Relaxed structures: amorphous Sn57In20Ga14Al9 oxide

A learned potential made each cell by melting and quenching, and DFT then relaxed it at 0 K.

A cell of the glass, with its volume free (Al3Ga5In8O66Sn21), relaxed in r2SCAN+rVV10:
103
Lattice="10.9198 0 0 0 10.9198 0 0 0 10.9198" pbc="T T T"
O 5.962 1.19 0.104
In 8.108 5.602 0.094
Sn 5.054 6.557 0.059
Sn 0.177 8.022 0.068
O 3.17 5.885 0.394
O 6.182 4.858 0.553
Ga 1.583 10.724 0.608
O 6.787 9.746 0.823
O 10.517 0.436 0.976
O 0.741 6.248 0.963
O 9.497 4.331 1.114
O 1.732 8.872 1.095
O 9.664 8.904 1.236
O 8.151 1.872 1.251
Sn 10.175 2.459 1.302
O 1.017 3.636 1.287
O 2.076 0.964 1.905
O 4.691 7.506 1.865
Sn 6.723 0.549 1.969
O 4.752 3.01 2.01
In 2.49 7.091 2.018
O 4.753 10.711 2.023
Sn 2.78 2.961 2.118
Al 9.787 10.266 2.35
Sn 10.377 5.617 2.41
O 8.506 6.286 2.488
O 2.609 4.866 3.098
O 8.237 10.766 3.122
O 0.031 2.201 3.215
O 0.307 7.113 3.44
Al 1.337 0.654 3.607
O 0.06 10.374 3.562
O 6.06 5.705 3.684
O 6.003 1.247 3.816
In 5.586 3.52 3.834
Sn 5.086 7.415 3.824
O 2.961 1.887 3.896
Sn 4.303 0.125 4.004
O 7.641 3.457 3.98
O 3.022 7.353 3.969
O 2.508 10.245 4.208
O 10.022 4.773 4.288
Sn 7.962 5.414 4.29
O 4.982 9.197 4.7
In 7.703 0.859 5.025
Sn 10.574 2.975 5.055
Sn 2.775 5.428 5.056
Sn 10.482 7.506 5.235
O 8.502 7.153 5.268
O 1.123 1.298 5.435
O 4.152 3.827 5.387
O 9.579 1.292 5.581
O 1.411 3.913 5.57
O 4.484 6.472 5.619
In 2.86 8.798 5.663
O 4.155 0.846 6.047
Sn 2.841 2.384 5.957
O 1.465 7.072 5.977
O 10.041 9.223 6.037
O 6.915 2.328 6.446
O 7.5 5.111 6.35
O 6.832 10.554 6.443
Sn 0.034 10.854 6.441
O 9.937 3.476 7.109
O 10.22 6.412 7.076
O 1.743 9.935 7.213
O 2.839 5.368 7.305
O 6.326 7.473 7.323
Sn 8.236 6.704 7.501
In 5.674 1.068 7.572
Sn 7.913 3.599 7.588
Sn 4.597 6.476 7.587
O 3.669 8.275 7.557
Ga 6.794 9.248 7.682
O 2.024 2.376 7.823
Sn 1.083 6.106 7.863
O 10.476 0.824 8.131
O 8.399 8.56 8.311
Sn 0.174 2.744 8.612
O 4.507 2.192 8.826
O 8.213 5.167 8.858
O 5.777 10.261 8.892
Sn 2.524 9.16 8.969
O 7.083 2.638 9.143
O 4.956 5.491 9.208
O 0.805 4.611 9.268
O 1.424 7.463 9.29
Ga 2.848 1.82 9.481
Al 10.409 0.403 9.91
O 8.692 10.806 9.915
O 0.606 9.844 9.958
O 1.097 1.507 10.094
O 9.716 2.311 10.108
O 3.144 10.839 10.154
Ga 7.855 1.476 10.327
O 9.542 7.072 10.252
O 4.102 8.419 10.256
O 6.846 7.269 10.54
In 8.211 8.822 10.501
In 5.287 3.258 10.55
O 3.117 3.197 10.82
Sn 5.04 10.144 10.829
Ga 1.816 4.728 10.865

A cell of the glass, with its volume free (Al4Ga5In7O66Sn21), relaxed in r2SCAN+rVV10:
103
Lattice="10.9364 0 0 0 10.9364 0 0 0 10.9364" pbc="T T T"
In 2.054 3.717 0.003
O 9.352 0.29 0.05
O 8.641 6.078 0.118
Al 8.614 9.604 0.178
O 6.158 4.499 0.464
O 1.419 1.742 0.567
O 1.438 9.704 0.687
Ga 8.006 4.579 0.969
Sn 4.779 6.023 1.036
O 3.517 7.674 1.118
Sn 5.128 2.809 1.324
O 0.522 7.008 1.35
O 6.983 1.922 1.399
O 4.184 1.036 1.787
Sn 10.764 8.846 1.857
O 8.66 9.164 1.89
O 1.311 4.414 2.031
In 2.073 0.418 2.105
O 4.068 4.34 2.15
O 0.149 10.595 2.612
O 7.597 4.314 2.706
Ga 3.842 8.214 2.895
O 9.619 2.13 3.038
O 5.033 6.65 2.986
O 5.755 9.187 3.003
Sn 0.858 6.106 3.162
O 3.273 9.957 3.227
Sn 5.059 0.142 3.333
Sn 0.334 3.264 3.335
O 10.08 5.038 3.423
Sn 7.65 2.308 3.481
O 5.54 2.499 3.509
O 10.733 7.814 3.645
Sn 7.696 9.267 3.645
O 7.104 0.354 3.688
O 1.438 1.679 3.721
O 2.462 7.097 3.83
O 7.595 7.157 3.806
In 4.511 4.309 4.176
Sn 8.309 5.335 4.318
In 10.616 0.517 4.408
Al 5.919 7.142 4.534
O 1.326 4.424 4.739
O 9.252 9.779 4.699
O 7.781 3.504 5.085
O 5.937 5.462 5.213
O 4.419 7.954 5.157
O 4.696 0.245 5.333
Ga 10.593 8.622 5.378
O 6.66 8.73 5.581
O 0.823 10.078 5.64
O 9.497 1.678 5.679
O 3.605 3.187 5.692
Sn 2.562 7.455 5.858
O 0.64 7.027 6.048
O 8.61 5.7 6.232
Ga 4.852 9.485 6.206
Al 4.401 1.752 6.281
O 1.125 1.758 6.687
Sn 1.767 3.754 6.657
O 3.069 5.772 6.738
O 6.002 2.221 6.847
In 6.865 4.242 6.839
O 9.554 8.029 6.793
O 3.021 9.186 6.824
Al 10.138 6.29 7.002
Ga 7.931 8.754 6.99
O 10.904 4.575 7.301
O 8.249 10.543 7.266
Sn 1.857 10.819 7.285
Sn 9.988 1.179 7.463
O 3.576 1.038 7.637
Sn 6.779 0.722 7.913
O 5.551 10.016 7.875
O 5.678 5.299 8.326
O 0.015 10.588 8.259
O 7.103 7.77 8.367
O 2.582 3.942 8.516
O 8.371 1.792 8.577
O 7.997 4.318 8.634
Sn 3.715 5.642 8.663
O 9.66 6.268 8.754
O 10.835 2.236 9.04
O 4.036 7.679 9.006
Sn 9.966 4.025 9.098
O 2.276 10.54 9.321
Sn 7.345 6.066 9.416
O 1.44 7.427 9.474
Sn 5.719 8.749 9.575
O 6.101 1.353 9.705
In 3.981 0.84 9.76
O 7.212 9.88 10.211
In 0.433 0.404 10.26
O 0.345 4.81 10.365
Sn 10.736 6.766 10.386
Sn 2.699 8.666 10.379
Sn 7.942 1.63 10.593
O 3.421 5.382 10.628
O 4.392 9.852 10.607
O 3.919 2.682 10.669
O 6.09 7.075 10.749
O 10.021 8.63 10.766
O 8.953 3.322 10.921

A cell of the glass, with its volume free (Al3Ga6In7O66Sn21), relaxed in r2SCAN+rVV10:
103
Lattice="10.7416 0 0 0 10.7416 0 0 0 10.7416" pbc="T T T"
O 0.136 2.013 0.066
O 2.719 3.132 0.065
O 6.276 4.824 0.241
O 4.988 7.863 0.202
O 5.236 1.277 0.294
Al 8.853 9.342 0.253
O 8.45 3.197 0.403
O 2.341 0.528 0.513
Sn 6.792 6.971 0.47
Ga 0.454 8.038 0.67
O 10.52 9.794 1.096
O 9.329 7.73 1.355
Sn 3.402 7.782 1.4
O 0.646 4.64 1.521
In 3.522 1.89 1.576
Sn 0.754 0.573 1.733
Sn 9.865 3.501 1.8
O 4.499 3.777 1.799
O 7.795 9.74 1.788
In 6.01 10.719 1.855
In 6.591 3.429 1.962
O 1.56 7.474 2.189
O 4.366 9.319 2.439
O 7.25 1.593 2.468
O 9.864 1.618 2.453
O 6.965 7.045 2.497
O 8.257 4.481 2.65
O 4.388 6.403 2.645
O 1.779 2.022 2.793
Sn 8.542 8.342 3.099
O 4.435 1 3.296
In 0.857 5.944 3.342
O 1.622 10.128 3.4
Ga 4.179 4.708 3.59
O 10.493 4.059 3.836
O 2.382 4.547 3.827
Sn 8.657 1.188 4.008
O 5.684 3.614 4.013
O 9.481 9.991 3.999
O 9.567 6.798 4.111
Sn 5.676 7.187 4.125
Sn 3.531 10.072 4.232
Sn 1.389 2.916 4.535
O 7.007 8.701 4.506
Sn 8.623 4.822 4.575
O 6.884 0.628 4.702
O 4.02 8.227 4.834
O 10.688 1.452 5.017
Sn 5.247 1.9 5.003
Sn 0.474 10.275 5.082
O 8.232 2.874 5.211
O 4.556 5.791 5.211
O 1.357 6.95 5.151
O 7.12 6.021 5.269
O 3.441 2.687 5.547
O 4.79 10.684 5.742
O 2.288 10.47 5.938
Sn 3.092 6.905 6.082
O 9.617 5.048 6.24
In 10.252 7.106 6.22
Sn 6.715 10.006 6.208
O 1.307 3.581 6.401
O 10.54 9.131 6.525
O 8.468 0.297 6.742
O 5.878 2.085 6.912
O 6.078 8.227 6.957
Sn 7.855 2.344 7.195
Sn 6.975 6.338 7.304
Sn 3.112 3.478 7.452
O 2.775 8.325 7.522
O 3.146 5.54 7.579
Sn 10.66 4.171 7.693
O 8.713 7.183 7.73
O 7.365 4.422 7.814
Al 2.686 10.242 7.753
O 0.449 6.302 7.924
O 9.692 2.341 8.079
O 6.427 10.487 8.247
O 3.205 1.522 8.256
In 9.917 10.086 8.275
O 1.155 0.099 8.566
O 4.714 3.478 8.823
Sn 5.277 1.312 8.93
O 1.488 3.672 8.898
O 5.77 6.649 8.897
O 4.08 10.073 8.929
In 2.131 7.05 9.046
Sn 5.59 8.727 8.993
O 7.255 2.253 9.178
O 9.69 4.677 9.292
Al 9.755 6.62 9.264
Ga 1.744 1.571 9.722
Ga 7.814 4.376 9.687
O 9.979 8.432 9.686
O 8.892 0.08 9.933
Ga 9.124 1.867 9.945
O 8.253 6.15 10.242
O 7.251 8.704 10.233
O 0.514 6.375 10.383
Sn 4.36 4.376 10.551
Ga 1.392 4.651 10.594
O 3.032 5.811 10.642
O 2.212 8.456 10.638

A cell of the glass, with its volume free (Al3Ga5In8O66Sn21), relaxed in r2SCAN+rVV10:
103
Lattice="10.8892 0 0 0 10.8892 0 0 0 10.8892" pbc="T T T"
O 5.866 8.338 0.117
Al 6.931 9.853 0.075
O 0.061 9.035 0.287
O 3.121 7.659 0.38
O 5.369 0.114 0.466
O 9.436 1.347 0.696
O 1.342 5.69 0.744
In 4.006 9.456 0.863
Sn 0.148 0.066 1.098
Sn 3.416 5.81 1.065
Sn 8.437 2.948 1.47
Sn 1.13 3.663 1.484
O 10.049 4.308 1.458
O 3.133 3.837 1.655
O 7.458 10.27 1.703
Sn 6.883 6.441 1.759
O 6.485 2.412 1.938
O 5.197 5.268 2.097
O 0.681 1.854 2.238
O 8.781 7.267 2.168
O 1.866 10.192 2.177
O 7.756 4.753 2.42
Sn 5.963 0.513 2.493
Sn 10.264 5.975 2.665
O 4.199 1.506 2.899
O 3.171 6.699 2.912
O 4.539 9.869 2.853
O 10.148 10.278 2.918
Sn 4.723 3.443 2.957
O 6.298 7.799 3.036
In 8.285 9.111 3.188
O 0.916 4.675 3.267
O 8.935 2.621 3.446
O 0.583 7.331 3.491
Ga 3.121 0.125 3.696
Sn 0.851 9.281 3.811
Sn 10.639 1.72 4.069
In 4.481 7.971 4.071
O 6.926 0.129 4.215
Sn 7.908 4.222 4.335
Sn 2.33 5.579 4.348
O 1.357 0.625 4.542
O 6.04 3.418 4.541
O 3.288 3.755 4.487
O 9.551 5.38 4.521
O 2.718 9.247 4.618
O 7.931 8.552 5.145
O 9.486 0.812 5.423
O 3.851 6.406 5.441
O 3.776 0.669 5.477
O 0.499 3.003 5.51
O 6.826 5.616 5.483
O 10.786 9.134 5.563
Ga 6.671 9.857 5.599
In 2.518 2.29 5.891
O 5.084 9.014 5.874
O 1.313 5.739 6.133
O 8.594 3.544 6.16
Sn 10.43 4.577 6.386
In 7.89 7.028 6.519
Sn 8.086 1.608 6.646
Sn 5.903 4.182 6.583
Sn 3.417 9.905 6.647
O 6.309 2.297 7.016
In 0.339 7.767 7.033
O 7.591 10.566 7.002
In 10.53 10.692 6.955
O 9.727 6.361 7.07
O 2.377 8.187 7.105
O 4.086 4.416 7.304
Sn 3.178 6.333 7.364
O 1.645 10.763 7.406
O 2.367 2.451 7.958
O 9.435 1.243 8.077
O 7.144 8.105 8.115
O 6.669 5.264 8.215
O 9.746 9.126 8.224
O 4.178 0.097 8.285
O 10.424 4.105 8.342
O 4.414 7.43 8.41
Al 7.97 9.677 8.55
O 2.165 5.255 8.778
Sn 2.343 0.708 9.128
Sn 3.506 3.646 9.227
O 0.715 7.491 9.156
O 5.537 2.895 9.41
Sn 5.999 7.043 9.4
O 6.899 10.846 9.454
Ga 5.317 1.011 9.584
In 10.086 2.351 9.671
Ga 6.789 4.193 9.767
Sn 0.35 5.403 9.758
Al 9.864 8.184 9.96
O 0.574 0.737 10.096
O 2.653 9.939 10.241
O 3.472 1.88 10.292
O 4.365 5.162 10.285
O 9.652 6.451 10.313
O 8.349 9.04 10.263
O 8.259 3.326 10.382
O 0.901 3.442 10.399
Ga 1.679 8.412 10.415
O 6.914 5.844 10.741

A cell of the glass, with its volume free (Al4Ga5In7O66Sn21), relaxed in r2SCAN+rVV10:
103
Lattice="10.8451 0 0 0 10.8451 0 0 0 10.8451" pbc="T T T"
O 4.087 0.836 0.036
O 5.144 3.67 0.247
Al 7.474 9.302 0.445
O 7.897 0.18 0.664
O 1.814 10.766 0.68
O 8.292 5.68 0.898
O 2.761 5.58 0.954
Sn 3.652 7.566 1.167
O 1.406 7.949 1.157
O 2.529 2.776 1.262
O 10.029 1.346 1.413
Ga 8.782 3.852 1.404
Sn 0.79 5.713 1.468
O 10.632 3.979 1.595
O 6.732 8.142 1.584
Al 3.516 0.181 1.67
O 9.157 8.88 1.72
O 4.134 9.412 1.884
Sn 4.392 3.129 2.049
Ga 8.343 0.844 2.393
In 0.832 2.106 2.376
Sn 8.191 7.101 2.45
O 4.879 1.293 2.591
O 10.28 6.776 2.634
Sn 0.085 8.749 2.595
O 7.923 2.717 2.671
O 2.309 0.659 2.932
O 4.54 7.095 2.885
O 5.623 4.419 2.992
In 5.628 8.989 3.343
O 8.368 5.26 3.375
O 1.262 5.405 3.539
O 7.147 10.582 3.481
O 9.661 0.449 3.734
O 1.659 8.807 3.778
O 3.539 3.072 4.006
Ga 4.899 5.809 4.073
O 7.503 7.98 4.161
O 0.617 2.978 4.274
Sn 7.247 3.86 4.295
Al 2.305 10.37 4.271
O 4.129 10.362 4.386
O 10.012 8.632 4.487
In 10.161 5.612 4.57
Sn 4.674 1.453 4.767
Sn 2.147 4.228 4.909
Sn 8.442 9.851 4.869
O 1.007 0.393 5.126
O 3.485 5.717 5.231
Sn 10.24 1.719 5.274
O 6.234 2.523 5.344
O 9.094 3.512 5.343
O 6.159 5.379 5.41
O 5.248 8.204 5.372
In 0.752 8.332 5.841
O 8.66 0.723 6.02
O 8.751 6.108 6.033
O 6.037 0.101 6.075
O 0.768 6.308 6.201
In 6.986 7.246 6.217
O 2.49 9.43 6.176
O 3.513 0.98 6.424
Sn 4.477 9.71 6.405
O 2.376 3.836 6.8
O 8.032 9.029 6.763
Sn 1.596 0.291 7.036
O 10.733 9.869 7.036
O 0.327 1.914 7.111
In 4.293 5.5 7.109
Sn 7.196 1.09 7.333
In 8.86 4.527 7.301
O 7.713 2.92 7.832
O 5.484 7.137 7.82
Ga 1.157 3.241 8.14
O 10.733 4.56 8.215
Sn 0.815 6.348 8.341
O 9.734 7.181 8.286
O 4.653 9.789 8.344
Sn 9.351 9.238 8.363
O 1.313 8.236 8.467
O 5.087 4.295 8.596
O 2.781 5.899 8.634
O 8.473 0.25 8.729
O 2.178 0.14 8.912
O 5.968 1.444 8.971
O 7.744 5.183 9.019
O 2.58 3.302 9.416
Ga 5.03 8.105 9.363
Sn 6.645 3.407 9.521
Al 5.128 0.055 9.683
O 0.307 2.09 9.783
Sn 8.898 6.451 9.998
O 8.229 8.335 9.967
O 10.439 9.985 9.987
Sn 3.798 4.899 10.084
Sn 1.527 9.324 10.11
O 3.352 8.533 10.267
O 5.968 9.506 10.347
Sn 9.473 1.051 10.36
Sn 2.206 1.597 10.374
O 0.045 6.14 10.434
O 4.902 6.592 10.623
O 8.258 2.882 10.67

A cell of the glass, with its volume free (Al3Ga5In8O66Sn21), relaxed in r2SCAN+rVV10:
103
Lattice="10.847 0 0 0 10.847 0 0 0 10.847" pbc="T T T"
O 10.363 6.754 0.145
Sn 2.396 0.229 0.347
In 4.969 7.783 0.423
In 0.182 8.765 0.394
In 8.323 6.587 0.459
In 5.679 0.993 0.634
O 10.686 4.051 0.719
Sn 8.726 3.336 0.764
O 1.785 2.101 0.872
O 2.631 4.597 1.007
Sn 0.868 5.702 1.109
O 7.765 0.381 1.273
O 5.57 9.72 1.312
O 7.58 4.823 1.506
O 0.875 10.434 1.531
O 5.148 2.878 1.668
O 3.344 8.246 1.802
O 5.279 6.346 1.938
O 3.648 0.567 1.988
Sn 3.18 2.891 2.131
O 8.071 7.761 2.197
Ga 5.847 4.605 2.321
O 10.79 8.122 2.436
Sn 7.336 9.615 2.449
O 8.876 2.679 2.632
In 3.406 6.385 2.856
O 1.427 5.898 3
Sn 4.141 9.678 2.96
O 3.993 4.382 3.353
Sn 0.437 9.789 3.446
O 9.168 9.993 3.372
O 6.963 0.501 3.549
O 9.657 5.835 3.509
Al 9.329 7.606 3.517
Ga 8.883 1.05 3.562
O 5.892 8.765 3.646
O 0.035 0.876 3.971
O 2.582 2.407 4.047
O 6.601 5.077 4.015
O 2.346 9.488 4.124
In 8.671 4.122 4.18
Sn 6.21 7.003 4.61
O 4.142 7.103 4.608
O 4.509 10.724 4.73
O 0.039 3.834 4.797
Sn 0.411 5.891 4.799
O 8.062 7.705 4.871
O 10.623 7.907 4.94
Ga 6.03 0.921 5.025
O 8.434 2.111 5.069
Ga 3.712 3.609 5.071
Sn 0.959 2.096 5.256
O 5.381 2.621 5.275
O 2.213 5.558 5.678
Sn 3.219 9.886 5.984
O 8.04 4.842 6.069
O 4.545 4.829 6.191
Al 3.775 6.49 6.298
O 9.754 10.304 6.294
O 1.782 0.326 6.355
O 2.427 2.982 6.617
Sn 6.286 3.887 6.612
O 5.546 7.141 6.559
In 9.112 8.358 6.601
O 6.828 0.662 6.67
O 10.708 5.683 6.828
O 3.005 8.127 6.83
Sn 8.717 1.355 6.882
O 10.696 1.864 6.933
Sn 1.517 4.639 7.482
O 7.125 9.055 7.644
O 4.232 10.768 7.555
Sn 0.334 10.752 7.748
O 7.958 3.025 7.827
Sn 9.027 4.924 7.907
O 8.574 6.914 8.023
Ga 6.033 10.481 8.011
O 5.28 2.893 8.209
O 6.519 5.259 8.157
O 2.927 5.959 8.164
O 0.698 8.824 8.192
In 3.46 1.832 8.331
Sn 6.485 7.308 8.332
O 9.341 0.386 8.554
O 10.784 4.009 8.679
Sn 2.485 7.95 8.847
O 1.382 1 9.243
O 4.497 8.013 9.234
O 2.383 3.638 9.285
Sn 6.322 3.939 9.637
O 6.593 0.109 9.674
O 8.36 4.725 9.932
Sn 0.63 2.746 10.142
Al 3.17 5.064 10.107
O 3.964 1.029 10.215
Sn 8.507 0.158 10.304
O 6.778 7.398 10.301
O 4.87 5.015 10.381
O 2.114 9.269 10.366
O 2.137 6.538 10.452
O 9.171 9.21 10.617
O 9.753 1.817 10.714
O 7.078 2.492 10.732
